Relaxed structures from a DFT study of these cases:
- solid Cu(C13H25N2)(C8H18Si2) (C13H25N2 has SMILES CC(=CC(C)=NCC(C)C)[N-]CC(C)C, C8H18Si2 has SMILES C[Si](C)(C)C#C[Si](C)(C)C); molecular crystal, 2 formula units per primitive cell
- gaseous Cu(C13H25N2)(C8H18Si2) (C13H25N2 has SMILES CC(=CC(C)=NCC(C)C)[N-]CC(C)C, C8H18Si2 has SMILES C[Si](C)(C)C#C[Si](C)(C)C); 2 formula units per primitive cell

They can include metastable forms, forms that only their symmetry keeps from distorting, and reference structures, such as a clean host or a free molecule. Many lattices were held, and may come from another functional.

The crystal (Cu(C13H25N2)(C8H18Si2)), relaxed in rev-vdW-DF2 with the lattice free:
{"group": "P-1", "cell": {"a": 6.819, "b": 11.318, "c": 16.949, "alpha": 89.23, "beta": 83.58, "gamma": 77.38}, "sites": [["C", "2i", 0.0285, 0.4355, 0.3375], ["C", "2i", 0.0458, 0.3784, 0.1604], ["C", "2i", 0.049, 0.2856, 0.8221], ["C", "2i", 0.0756, 0.1641, 0.9825], ["C", "2i", 0.1072, 0.3645, 0.7763], ["C", "2i", 0.1462, 0.8515, 0.6453], ["C", "2i", 0.1645, 0.9824, 0.6489], ["C", "2i", 0.1763, 0.0398, 0.5747], ["C", "2i", 0.2106, 0.962, 0.788], ["C", "2i", 0.2488, 0.1454, 0.5556], ["C", "2i", 0.2503, 0.6072, 0.0373], ["C", "2i", 0.2695, 0.6407, 0.4605], ["C", "2i", 0.2877, 0.8392, 0.117], ["C", "2i", 0.3021, 0.1643, 0.4678], ["C", "2i", 0.3137, 0.7637, 0.3368], ["C", "2i", 0.368, 0.5543, 0.7452], ["C", "2i", 0.3785, 0.7334, 0.4195], ["C", "2i", 0.3908, 0.314, 0.5838], ["C", "2i", 0.4101, 0.0885, 0.2548], ["C", "2i", 0.4233, 0.9553, 0.813], ["C", "2i", 0.4549, 0.8742, 0.8854], ["Cu", "2i", 0.1758, 0.2072, 0.7204], ["H", "2i", 0.0071, 0.8552, 0.9607], ["H", "2i", 0.0217, 0.3436, 0.3579], ["H", "2i", 0.024, 0.5992, 0.895], ["H", "2i", 0.029, 0.8317, 0.6905], ["H", "2i", 0.0352, 0.5006, 0.6131], ["H", "2i", 0.0506, 0.2817, 0.1725], ["H", "2i", 0.0986, 0.0018, 0.8381], ["H", "2i", 0.1042, 0.671, 0.4615], ["H", "2i", 0.1076, 0.831, 0.5866], ["H", "2i", 0.1516, 0.8067, 0.3405], ["H", "2i", 0.1519, 0.5478, 0.0217], ["H", "2i", 0.1537, 0.9876, 0.5242], ["H", "2i", 0.1662, 0.0779, 0.957], ["H", "2i", 0.1811, 0.2205, 0.9958], ["H", "2i", 0.1892, 0.4386, 0.3233], ["H", "2i", 0.1917, 0.8686, 0.7796], ["H", "2i", 0.2028, 0.3902, 0.1506], ["H", "2i", 0.2146, 0.9178, 0.1553], ["H", "2i", 0.2328, 0.2561, 0.449], ["H", "2i", 0.2507, 0.0984, 0.4327], ["H", "2i", 0.2609, 0.0856, 0.2365], ["H", "2i", 0.29, 0.7886, 0.6545], ["H", "2i", 0.3059, 0.6246, 0.5221], ["H", "2i", 0.3144, 0.5527, 0.4286], ["H", "2i", 0.3336, 0.9027, 0.9343], ["H", "2i", 0.3381, 0.818, 0.4555], ["H", "2i", 0.339, 0.6276, 0.9822], ["H", "2i", 0.34, 0.681, 0.2997], ["H", "2i", 0.3471, 0.3904, 0.6263], ["H", "2i", 0.3541, 0.3511, 0.5252], ["H", "2i", 0.3576, 0.556, 0.0761], ["H", "2i", 0.3605, 0.6511, 0.7562], ["H", "2i", 0.3723, 0.8711, 0.0648], ["H", "2i", 0.3984, 0.7795, 0.1509], ["H", "2i", 0.3988, 0.8265, 0.306], ["H", "2i", 0.4001, 0.1244, 0.0921], ["H", "2i", 0.4056, 0.1831, 0.2721], ["H", "2i", 0.4301, 0.0485, 0.8295], ["H", "2i", 0.4323, 0.0316, 0.3077], ["H", "2i", 0.4537, 0.5298, 0.6866], ["H", "2i", 0.4547, 0.5021, 0.7903], ["H", "2i", 0.4568, 0.7793, 0.8701], ["H", "2i", 0.4671, 0.1507, 0.4525], ["N", "2i", 0.1747, 0.0355, 0.7176], ["N", "2i", 0.2754, 0.2232, 0.6097], ["Si", "2i", 0.1021, 0.7523, 0.0869], ["Si", "2i", 0.1036, 0.526, 0.754]]}

A free molecule (21 C, 1 Cu, 43 H, 2 N and 2 Si atoms), relaxed in rev-vdW-DF2:
69
pbc="F F F"
H 3.947 -1.368 -1.662
H 1.814 -2.873 -3.542
H 3.275 -1.873 -3.64
H 1.738 -1.276 -4.317
H 4.056 -2.073 1.58
H 4.524 -0.363 1.525
H 5.006 -1.463 0.209
H -3.13 -2.025 -2.96
H -3.106 -3.571 -2.081
H -2.139 -3.375 -3.561
H 0.466 -3.236 -0.826
H -0.051 -4.112 -2.292
H -0.979 -4.281 -0.783
H -0.332 -2.043 1.177
H -0.871 -1.418 2.755
H -0.575 -3.163 2.542
H 1.018 -3.066 4.563
H 0.813 -1.308 4.73
H 2.443 -1.996 4.522
H -0.183 -1.764 -3.561
H -1.17 -0.487 -2.828
H 1.101 0.187 2.622
H 2.763 -0.417 2.707
H -1.67 -1.893 -0.897
H 1.855 -2.739 2.205
H -1.658 2.666 -4.277
H -0.548 1.41 -3.664
H -0.258 3.116 -3.273
H -3.341 3.928 -0.504
H -1.895 4.651 -1.25
H -3.349 4.349 -2.234
H -4.206 1.111 -1.181
H -3.279 0.05 -2.263
H -4.194 1.422 -2.935
H -2.069 1.522 3.528
H -0.984 2.427 4.612
H -0.468 0.865 3.936
H 1.66 3.714 3.398
H 1.871 3.743 1.629
H 2.132 2.232 2.526
H -2.355 4.135 1.906
H -0.926 4.915 1.186
H -1.169 4.956 2.951
C 2.976 -1.091 -1.255
C 1.882 -1.203 -2.141
C 2.928 -0.886 0.14
C -1.038 1.61 -0.475
C -0.519 1.743 0.683
N 0.644 -0.821 -1.831
N 1.844 -0.451 0.783
C 2.19 -1.839 -3.485
C 4.197 -1.213 0.905
C -2.485 -2.861 -2.648
C -0.412 -3.567 -1.402
C -0.216 -2.159 2.265
C 1.39 -2.092 4.21
C -0.49 -1.323 -2.596
C 1.779 -0.587 2.232
C -1.292 -2.386 -1.815
C 1.239 -1.958 2.693
C -1.045 2.358 -3.415
C -2.727 3.949 -1.416
C -3.575 1.093 -2.084
C -1.017 1.79 3.712
C 1.507 3.135 2.473
C -1.282 4.332 2.049
Si -2.097 2.233 -1.863
Si -0.312 2.73 2.242
Cu 0.355 0.251 -0.238

A free molecule (21 C, 1 Cu, 43 H, 2 N and 2 Si atoms), relaxed in rev-vdW-DF2:
69
pbc="F F F"
H 2.484 -2.523 -2.823
H 4.634 -1.303 -0.595
H 4.256 -2.648 -1.696
H 4.069 -2.851 0.06
H -0.097 -1.447 -4.629
H -0.6 -2.993 -3.92
H 1.096 -2.744 -4.39
H 3.489 2.183 3.103
H 4.39 0.651 3.052
H 2.739 0.689 3.722
H 3.294 1.189 -0.557
H 4.724 1.031 0.499
H 3.75 2.518 0.543
H -3.689 1.965 -3.017
H -4.129 0.481 -2.133
H -3.726 0.404 -3.868
H -1.215 2.367 -3.69
H -1.273 0.849 -4.614
H -0.011 1.089 -3.375
H 3.634 -1.189 1.394
H 2.055 -1.091 2.195
H -2.451 -1.228 -1.648
H -1.906 -1.358 -3.329
H 1.812 1.252 1.473
H -1.783 1.142 -1.592
H 0.223 4.33 -0.416
H -0.125 2.837 -1.324
H 1.226 2.878 -0.171
H 0.657 2.988 2.911
H -0.317 4.462 2.672
H -1.022 3.048 3.5
H -3.081 2.874 -0.276
H -2.744 4.388 0.603
H -3.401 2.976 1.473
H -3.516 -2.413 0.424
H -2.949 -3.92 1.187
H -1.927 -3.093 -0.021
H 0.22 -2.299 3.609
H 0.433 -3.021 1.992
H -0.569 -3.848 3.216
H -3.891 -1.063 3.229
H -2.536 -1.021 4.384
H -3.362 -2.562 4.035
C 1.86 -1.984 -2.11
C 2.504 -1.669 -0.891
C 0.544 -1.729 -2.562
C -1.014 0.855 1.158
C -1.266 -0.325 1.496
N 1.915 -1.014 0.112
N -0.377 -1.084 -1.842
C 3.944 -2.142 -0.774
C 0.218 -2.255 -3.951
C 3.388 1.099 2.932
C 3.693 1.422 0.442
C -3.466 0.891 -2.912
C -1.068 1.277 -3.618
C 2.641 -0.705 1.339
C -1.713 -0.838 -2.373
C 2.824 0.809 1.541
C -1.994 0.663 -2.567
C 0.199 3.229 -0.348
C -0.354 3.36 2.683
C -2.71 3.288 0.674
C -2.628 -2.934 0.814
C -0.286 -2.863 2.81
C -3.011 -1.617 3.589
Si -0.96 2.703 1.029
Si -1.805 -1.955 2.187
Cu 0.058 -0.458 -0.052
